Relaxed structures from a DFT study of an O vacancy near the interface of amorphous HfO2 on amorphous InGa3Zn2O8

They can include metastable forms and reference structures, such as a clean host or a free molecule. Learned potentials proposed many of the starting structures, and made any amorphous part.

A periodic cell (Ga60Hf80In20O319Zn40), relaxed in HSE06:
519
Lattice="11 11 0 -11 11 0 0 0 25.96" pbc="T T T"
O 8.048 12.008 0.062
Ga 0.799 4.809 0.224
Ga 0.824 15.96 0.198
O 5.849 8.84 0.311
O 0.542 12.298 0.332
O 0.641 1.285 0.483
Ga -9.099 9.286 0.541
Ga 1.742 9.309 0.571
O 3.945 10.997 0.637
O 4.324 16.823 0.555
O 0.544 19.067 0.594
O 4.525 5.709 0.713
O 8.383 8.648 0.692
O -6.681 11.004 0.656
O -7.448 8.499 0.842
Zn 4.593 12.886 0.802
O 0.358 8.08 0.917
O 3.327 8.353 0.856
O -0.772 5.763 0.986
Zn -6.259 12.896 0.998
In -1.303 13.39 1.092
O -0.979 17.088 1.087
In -1.24 2.342 1.189
O -3.337 9.918 1.287
In -0.983 20.896 1.47
O 1.792 5.481 1.695
Zn -4.019 7.755 1.716
Zn 6.894 7.792 1.676
Zn -3.714 11.805 1.694
O 1.673 16.509 1.723
O -3.815 16.844 1.74
O -3.94 5.58 1.757
Ga 4.679 9.702 1.815
Zn 7.22 12.087 1.794
In -1.297 9.715 1.855
Ga -6.404 9.742 2.047
O -9.813 10.299 1.964
O 1.096 10.353 1.976
Ga 1.367 12.265 2.07
O 3.033 13.096 2.062
Ga -9.612 12.25 2.249
O -7.87 12.99 2.231
O -4.829 13.585 2.178
Zn -5.28 15.523 2.167
Ga 0.527 6.785 2.31
O -2.125 7.661 2.281
In 3.496 17.662 2.303
In 3.47 6.707 2.422
O 9.33 11.627 2.445
O -1.672 11.804 2.449
O 5.774 13.209 2.416
O 0.486 13.92 2.418
Ga 0.359 17.942 2.355
O 0.533 2.982 2.482
Ga -2.146 5.533 2.495
O 6.361 10.485 2.522
O -2.265 3.576 2.552
O -2.196 14.632 2.557
Zn 2.562 14.868 2.642
Ga -2.083 16.468 2.575
Zn 2.6 3.807 2.712
O -5.783 8 2.823
Zn 6.015 15.153 2.809
O 5.199 7.919 2.863
O -0.866 19.342 2.916
O -5.164 11.034 2.966
O 1.882 18.833 2.979
O 1.803 7.886 3.104
O 3.672 10.267 3.349
O 4.202 4.852 3.373
O 4.217 15.869 3.355
O -0.418 5.794 3.542
O -7.475 10.137 3.522
Zn 4.195 12.23 3.485
O -0.413 16.678 3.579
Ga -9.215 9.571 3.685
Ga 1.87 9.726 3.657
Zn -6.845 12.024 3.704
Zn -3.463 13.716 3.677
Ga 0.174 4.097 3.944
Ga 0.175 14.997 3.899
O -0.967 9.616 3.975
O -9.902 11.594 4.11
O 1.236 11.677 4.069
O -2.831 17.2 4.216
Zn -2.691 2.75 4.285
O -2.808 5.999 4.27
Ga 6.795 10.578 4.28
In -2.071 7.921 4.475
Ga -4.235 10.602 4.47
In -0.892 11.729 4.466
O 1.893 4.196 4.594
In 10.009 10.969 4.641
O 1.898 15.168 4.578
In -1.957 19.086 4.647
Ga -5.66 7.832 4.688
Ga 5.42 7.824 4.694
O -4.002 8.834 4.722
O 7.032 8.843 4.805
O 6.624 14.666 4.813
O 3.408 6.807 4.89
O -2.985 11.966 4.917
O 3.449 17.847 4.911
O 8.008 11.894 5.032
O -0.737 13.889 5.049
O -0.927 3.193 5.097
O 3.743 13.063 5.141
O -4.393 14.616 5.053
Ga 3.447 15.997 5.133
Ga 3.458 4.99 5.176
O -7.303 12.948 5.271
O 1.665 9.275 5.481
Ga -3.742 16.235 5.487
O 1.521 20.141 5.494
Ga -3.78 5.223 5.563
O 5.681 11.204 5.625
O -5.108 6.436 5.72
O 5.872 6.387 5.707
In 1.973 12.382 5.91
O -5.129 11.23 5.95
In -9.12 12.282 5.998
Zn 5.178 13.907 6.046
Ga 2.71 7.944 6.106
Zn -5.903 13.902 6.155
Ga 2.726 18.957 6.154
O 4.517 8.617 6.306
O -6.479 8.671 6.334
O -1.299 7.918 6.421
Zn 0.006 9.334 6.521
O -0.204 11.307 6.509
O -1.201 18.846 6.552
O -0.036 0.366 6.719
Ga -0.482 3.511 6.848
O 4.084 4.496 6.846
Ga 7.148 11.688 6.819
Ga -3.534 12.076 6.755
Ga -0.551 14.338 6.812
O 4.132 15.484 6.796
Zn 0.067 20.301 6.83
Ga 4.648 10.351 6.885
Ga -6.269 10.368 7.071
O 1.178 2.811 7.236
O -3.016 5.166 7.243
O -3.022 16.16 7.215
O -0.412 5.269 7.284
O -7.991 10.965 7.348
O 3.01 11.056 7.297
O 1.08 13.617 7.305
Zn 5.669 7.228 7.384
Zn -5.343 7.266 7.402
O 6.406 13.27 7.44
O -0.441 16.068 7.355
Ga -1.844 6.626 7.604
O -4.662 13.303 7.551
O -1.908 13.28 7.578
Ga -1.821 17.528 7.647
O 2.027 7.469 7.726
O 2.032 18.396 7.744
O -1.696 2.489 7.779
O -2.689 10.726 7.762
O 8.447 10.715 7.769
O 5.993 10.543 8.139
O -3.593 7.626 8.23
O 7.408 7.611 8.234
Ga -1.057 11.565 8.174
Ga 9.922 11.778 8.226
Zn 0.933 16.851 8.335
Zn 0.938 5.935 8.355
O 0.402 9.841 8.62
O -5.22 10.381 8.564
In -3.269 3.575 8.656
In -3.301 14.591 8.653
Ga 4.248 15.666 8.719
O 0.493 20.713 8.73
Ga 4.227 4.657 8.761
Ga -3.557 9.403 8.836
Ga 7.529 9.389 8.806
Ga 2.21 10.36 8.82
O -6.448 6.647 8.873
O 4.557 6.66 8.866
Ga -8.762 10.34 8.908
Zn 1.785 2.663 8.991
Zn 1.799 13.646 9.012
Zn 5.459 12.596 9.091
O 3.805 13.877 9.135
O -0.795 6.928 9.24
Zn -5.505 12.496 9.157
O -7.211 13.867 9.162
O -0.782 17.853 9.252
Ga 2.89 7.42 9.427
O 3.53 9.221 9.47
O -4.967 15.642 9.525
O 6.048 15.626 9.499
Ga 2.86 18.376 9.471
O 2.398 5.487 9.613
O -7.531 9.163 9.615
O 2.401 16.442 9.615
O 1.984 11.766 9.944
Ga -0.259 8.716 9.986
O -9.048 11.796 9.954
O -1.083 11.978 10.003
In 6.343 6.654 10.134
O -2.051 9.329 10.109
O 8.976 9.282 10.137
O 9.889 11.962 10.089
O -3.816 13.048 10.079
O 7.155 13.055 10.076
Ga -0.242 19.653 10.06
In -4.669 6.63 10.168
O 6.416 8.941 10.367
O -2.14 15.16 10.437
O -2.134 4.168 10.48
O -4.574 8.83 10.467
O 1.403 7.898 10.577
O 4.825 11.659 10.626
O 1.363 18.784 10.647
O 1.113 3.163 10.73
Ga -1.445 5.881 10.692
Ga -6.131 9.867 10.705
Ga 4.817 9.861 10.724
Ga -1.456 16.861 10.713
O -6.164 11.684 10.751
O 1.152 14.131 10.754
Ga -2.672 11.932 10.987
Ga 8.279 11.947 11.029
Zn -10.503 11.438 11.141
Zn 0.499 11.452 11.094
O -2.863 6.859 11.167
In -7.659 12.996 11.179
In 3.352 12.98 11.179
O -2.875 17.868 11.162
Ga 1.85 4.803 11.399
Ga 1.866 15.787 11.416
Zn -3.744 14.465 11.553
Zn 7.26 14.497 11.571
O 3.543 4.023 11.688
O -0.004 5.359 11.684
Ga -3.042 8.809 11.658
Ga 7.935 8.833 11.657
O 3.56 14.993 11.708
O -0.016 16.301 11.696
O 5.12 6.697 11.821
O 0.1 9.609 11.826
O -5.893 6.665 11.86
O 0.133 20.603 11.878
In -0.706 3.143 12.015
In -0.699 14.143 12.027
O -3.302 10.692 12.187
O 7.668 10.694 12.22
O 4.509 9.343 12.407
O -6.444 9.383 12.428
Ga 4.741 5.085 12.487
Ga 1.157 8.055 12.473
O -2.601 13.095 12.478
O 8.366 13.106 12.513
Ga 4.735 16.058 12.537
Ga 1.17 19.035 12.521
O 0.036 1.305 12.839
O 2.124 6.354 12.823
O 0.036 12.289 12.791
O 2.129 17.309 12.841
O -8.146 11.956 12.915
O 2.885 11.963 12.92
O -4.778 15.122 12.947
O 6.239 15.125 12.992
Zn -5.276 8.046 13.197
Zn 5.71 8.028 13.205
O 1.31 3.761 13.304
O 7.605 8.253 13.342
O 1.298 14.721 13.334
O -0.384 7.435 13.399
O -3.374 8.259 13.353
Zn -0.586 10.426 13.447
O -0.393 18.401 13.393
Zn -0.546 21.416 13.51
Zn -7.539 10.225 13.659
Zn 3.462 10.219 13.655
O -1.255 4.199 13.799
O -1.275 15.202 13.8
Hf 0.264 5.548 13.86
Hf 0.271 16.524 13.871
Hf 1.623 1.993 14.068
O 2.111 8.639 14.056
Hf -3.564 11.783 14.068
Hf 7.462 11.804 14.125
Hf 1.593 12.94 14.084
O 2.144 19.626 14.074
O 4.32 5.29 14.334
O 4.312 16.252 14.381
Zn -2.05 7.513 14.534
Zn -2.074 18.47 14.512
Hf 3.174 6.941 14.707
O -2.043 10.684 14.71
O -5.217 13.03 14.673
O 5.776 13.041 14.733
Hf 3.202 17.939 14.725
O 8.97 10.686 14.756
O -6.042 7.938 14.981
O 4.91 7.966 14.966
Hf -5.276 15.026 15.014
O -10.444 10.728 15.123
O 0.547 10.805 15.051
Hf 5.745 15.027 15.064
O -4.848 10.618 15.301
O 6.134 10.626 15.282
O -2.51 13.131 15.309
O 1.671 5.669 15.371
O 8.549 13.131 15.369
O -7.866 13.54 15.415
O 1.669 16.707 15.376
O 3.312 10.591 15.541
O 3.042 13.46 15.487
O -3.687 16.063 15.546
O -3.663 5.049 15.633
O -0.916 5.975 15.597
O -7.672 10.626 15.569
O -0.935 16.962 15.597
O 0.415 13.197 15.731
O 0.519 2.146 15.762
Hf -1.84 4.108 15.798
Hf -1.886 15.098 15.778
Hf -1.052 11.86 16.095
Hf -6.353 12.036 16.08
Hf 4.593 12.018 16.102
O -3.053 18.912 16.137
O -3.017 7.95 16.152
Hf -9.368 9.468 16.249
Hf 1.567 9.469 16.156
Hf 10.01 11.838 16.154
Hf 6.155 8.868 16.446
Hf -4.822 8.838 16.462
O 2.686 7.684 16.599
O 2.786 18.712 16.61
O -0.009 8.131 16.722
O 0.028 19.109 16.724
O -0.018 4.115 17.01
O -5.558 14.933 17.016
O -0.082 15.119 17.036
Hf 1.907 3.114 17.059
Hf 0.681 6.227 17.091
Hf 1.797 13.982 17.136
O 5.408 14.914 17.054
Hf 0.656 17.188 17.078
O -5.462 7.084 17.547
O 5.458 7.163 17.526
O -0.909 10.403 17.506
O 10.126 10.356 17.535
O -5.059 12.171 17.625
O 5.871 12.166 17.636
O -2.501 4.192 17.716
O -2.584 15.303 17.686
Hf -1.871 19.505 17.716
Hf -4.109 5.508 17.846
Hf -1.863 8.498 17.77
O -7.464 12.959 17.815
Hf -4.172 16.628 17.808
O -3.504 9.694 17.935
O 7.477 9.699 17.903
O 2.142 10.122 17.881
O -1.51 12.868 17.858
O 3.435 12.878 17.884
O -1.409 1.73 17.963
O 2.198 4.901 18.006
O 4.934 9.65 17.985
O -8.806 10.145 17.998
O 2.128 15.801 17.993
O -6.008 9.57 18.051
Hf 3.651 8.058 18.447
O 1.149 2.016 18.543
Hf -7.223 7.912 18.47
O 0.981 12.784 18.547
O -2.744 6.796 18.661
O -2.781 17.89 18.69
Hf -5.712 13.846 18.805
Hf 5.218 13.801 18.83
Hf -0.852 3.552 18.897
O -0.232 5.724 18.899
Hf -0.992 14.689 18.89
O -0.29 16.784 18.897
O 1.689 18.439 18.913
O 1.63 7.503 18.989
Hf -4.596 10.926 19.223
Hf 6.311 10.892 19.244
Hf -0.946 11.477 19.232
Hf 2.583 11.519 19.323
Hf -8.414 11.716 19.264
Hf 9.969 11.25 19.381
O -4.95 15.776 19.415
O 6.198 15.601 19.48
O -0.856 19.562 19.55
O -0.889 8.391 19.574
O 3.85 17.235 19.614
O 3.826 6.475 19.713
O 6.833 13.018 19.813
O -4.106 13.084 19.817
Hf 1.757 5.62 19.943
O -6.44 11.907 19.944
Hf 1.746 16.591 19.913
O 4.52 11.936 20.002
O 3.166 9.4 20.101
O -10.183 10.786 20.131
O -2.612 10.794 20.131
O 0.722 10.768 20.145
O 8.204 10.784 20.151
O -2.212 15.57 20.224
O -2.096 4.436 20.253
O -7.722 9.012 20.263
O 0.663 14.922 20.341
O -1.059 1.981 20.447
O 0.712 3.917 20.393
Hf -1.547 6.436 20.435
O -6.805 14.447 20.441
O 4.131 14.462 20.447
Hf -1.582 17.558 20.445
Hf 1.05 19.759 20.396
Hf 0.932 8.765 20.537
O -1.214 13.13 20.469
O -4.788 9.788 20.998
O 6.035 9.753 20.995
O 2.233 12.66 21.134
Hf 4.717 5.342 21.215
O -8.675 12.663 21.156
Hf 7.481 14.333 21.195
O 0.394 17.852 21.175
O 0.385 6.758 21.272
O -2.93 7.653 21.316
Hf -3.387 14.272 21.296
Hf 4.635 16.322 21.29
O -2.931 18.784 21.387
Hf 0.513 2.307 21.615
Hf 0.443 13.347 21.603
O 2.586 16.78 21.749
O 2.64 5.601 21.77
Hf -2.78 9.597 21.82
Hf 4.283 9.047 21.854
Hf -6.466 9.11 21.853
Hf 8.009 9.781 21.938
O -4.442 4.929 22.006
O -5.714 7.201 22.007
O 5.292 7.198 22.042
O -0.664 9.462 21.972
Hf 4.08 13.023 22.008
Hf -6.823 13.054 22.022
O -4.379 15.919 21.996
O -0.967 20.903 21.967
O 2.203 8.413 22.189
O -1.866 16.706 22.402
O 1.719 19.785 22.401
O -1.894 5.681 22.471
O -6.781 11.03 22.503
O 4.076 10.969 22.502
O -4.802 13.178 22.501
O 6.082 13.208 22.482
O -2.381 2.859 22.817
O -6.781 15.004 22.936
O 4.068 15 22.898
Hf -3.743 17.68 22.915
Hf -3.742 6.638 22.964
O -2.345 13.876 22.981
Hf 1.546 6.729 23.098
Hf 1.41 17.808 23.113
O 0.403 3.481 23.219
O 0.393 14.561 23.174
O 0.482 0.954 23.273
O 0.361 11.981 23.268
O -3.706 8.651 23.504
O -2.295 10.73 23.502
O 7.943 11.163 23.465
Hf 0.225 20.94 23.564
O 7.358 8.66 23.71
O -0.224 18.971 23.731
Hf -0.288 10.121 23.819
Hf -1.449 4.327 23.918
O -6.693 8.979 23.935
O 0.213 8.106 23.995
O 4.235 8.922 23.972
O 3.047 12.716 24.046
Hf -1.435 15.49 23.974
O -7.862 12.721 24.068
Hf 7.091 12.975 24.234
O 2.993 17.5 24.305
O -5.234 5.912 24.439
O 3.05 6.371 24.44
Hf -3.912 13.184 24.399
O 5.801 6.062 24.511
Hf -7.017 10.896 24.54
Hf 3.779 10.852 24.543
O 0.26 5.746 24.578
O -4.925 11.292 24.638
O 0.222 16.848 24.633
Hf 1.222 2.163 24.735
Hf 1.174 13.271 24.687
O -2.534 17.313 24.672
Hf 4.093 4.483 24.838
O -2.562 6.301 24.784
O 5.822 11.308 24.825
Hf 4.08 15.491 24.821
O -9.021 10.203 24.913
O 1.749 10.162 24.91
O -3.001 3.647 25.092
Hf -6.381 7.451 25.242
Hf -3.492 9.937 25.156
Hf 7.455 10.049 25.172
O -3.007 14.838 25.17
O -1.105 20.837 25.194
Hf 4.556 7.488 25.309
Hf -0.918 7.275 25.442
O -5.614 14.001 25.402
O 5.358 14.038 25.388
O 2.294 3.813 25.516
O -1.434 9.356 25.512
O 2.263 14.876 25.484
Hf -1.129 18.556 25.462
O -0.384 3.421 25.595
O -0.384 14.587 25.625
Zn -3.969 5.146 25.847
Zn -3.874 16.386 25.838
O -4.71 8.337 25.924
O -2.822 12.227 25.872
